Relaxed structures: P21/m V2O5(001) on Pnma Mg2SiO4(101)

3 cells of V2O5(001) on 1 of Mg2SiO4(101), with [100] along [010]; the film is strained by +4.9% and −4.9% in the plane and −0.5% along its normal. The learned potential PET-MAD placed the film on the substrate, for up to three pairs of terminations. DFT then relaxed up to 6 Å on each side of the interface, with the rest of the substrate held and the rest of the film rigid, and the same atoms of each slab alone.

The strained slab of P21/m V2O5(001) alone (90 O and 36 V atoms), relaxed in r2SCAN+rVV10:
126
Lattice="5.9408 0 0 0 11.1709 0 0 0 34.56" pbc="T T F"
O 4.558 2.729 6.834
O 4.558 6.453 6.834
O 4.558 10.177 6.834
O 2.279 2.907 8.233
O 2.279 6.631 8.233
O 2.279 10.354 8.233
V 4.122 2.728 8.33
V 4.122 6.451 8.33
V 4.122 10.175 8.33
O 4.086 1.004 8.874
O 4.086 4.728 8.874
O 4.086 8.451 8.874
O 5.836 2.921 9.211
O 5.836 6.645 9.211
O 5.836 10.368 9.212
V 1.443 2.983 9.728
V 1.443 6.707 9.728
V 1.443 10.43 9.728
O 1.702 1.049 10.116
O 1.702 4.772 10.116
O 1.702 8.496 10.116
O 3.439 2.881 10.537
O 3.439 6.604 10.537
O 3.439 10.328 10.537
V 3.707 0.953 10.927
V 3.707 4.676 10.927
V 3.707 8.4 10.927
O 5.248 1.009 11.46
O 5.248 4.733 11.46
O 5.248 8.456 11.46
O 1.061 2.929 11.788
O 1.061 6.653 11.788
O 1.061 10.377 11.788
V 1.022 1.22 12.332
V 1.022 4.944 12.332
V 1.022 8.667 12.332
O 2.853 1.022 12.412
O 2.853 4.745 12.412
O 2.853 8.469 12.412
O 4.436 2.865 13.74
O 4.436 6.588 13.74
O 4.436 10.312 13.74
O 0.636 1.242 13.848
O 0.636 4.966 13.848
O 0.636 8.69 13.848
O 2.279 3.017 15.197
O 2.279 6.741 15.197
O 2.279 10.464 15.197
V 4.089 2.874 15.277
V 4.089 6.598 15.277
V 4.089 10.321 15.277
O 4.072 1.134 15.843
O 4.072 4.857 15.843
O 4.072 8.581 15.843
O 5.833 3.08 16.105
O 5.833 6.803 16.105
O 5.833 10.527 16.105
V 1.401 2.901 16.692
V 1.401 6.625 16.692
V 1.401 10.348 16.692
O 1.659 1.13 17.061
O 1.659 4.853 17.061
O 1.659 8.577 17.061
O 3.442 2.978 17.485
O 3.442 6.701 17.485
O 3.442 10.425 17.485
V 3.701 1.213 17.855
V 3.701 4.937 17.855
V 3.701 8.661 17.855
O 5.208 1.025 18.442
O 5.208 4.749 18.442
O 5.208 8.472 18.442
O 1.029 2.973 18.705
O 1.029 6.697 18.705
O 1.029 10.421 18.705
V 1.015 1.232 19.27
V 1.015 4.956 19.27
V 1.015 8.68 19.27
O 2.825 1.091 19.351
O 2.825 4.815 19.351
O 2.825 8.539 19.351
O 4.471 2.865 20.701
O 4.471 6.588 20.701
O 4.471 10.312 20.701
O 0.671 1.242 20.809
O 0.671 4.966 20.809
O 0.671 8.69 20.809
V 4.147 2.834 22.23
O 2.314 3.017 22.158
V 4.147 6.558 22.23
O 2.314 6.741 22.158
V 4.147 10.281 22.23
O 2.314 10.464 22.158
O 4.111 1.134 22.758
O 4.111 4.858 22.758
O 4.111 8.581 22.758
O 5.856 3.056 23.118
O 5.856 6.78 23.118
O 5.856 10.503 23.118
V 1.461 3.099 23.632
V 1.461 6.823 23.632
V 1.461 10.546 23.632
O 1.725 1.169 24.021
O 1.725 4.893 24.021
O 1.725 8.617 24.021
O 3.46 3.008 24.463
O 3.46 6.732 24.463
O 3.46 10.455 24.463
V 3.701 1.06 24.863
V 3.701 4.784 24.863
V 3.701 8.508 24.863
O 5.255 1.12 25.359
O 5.255 4.843 25.359
O 5.255 8.567 25.359
O 1.067 3.05 25.702
O 1.067 6.774 25.702
O 1.067 10.497 25.702
V 1.018 1.356 26.246
V 1.018 5.08 26.246
V 1.018 8.803 26.246
O 2.872 1.131 26.349
O 2.872 4.855 26.349
O 2.872 8.579 26.349
O 0.585 1.381 27.74
O 0.585 5.105 27.74
O 0.585 8.828 27.74
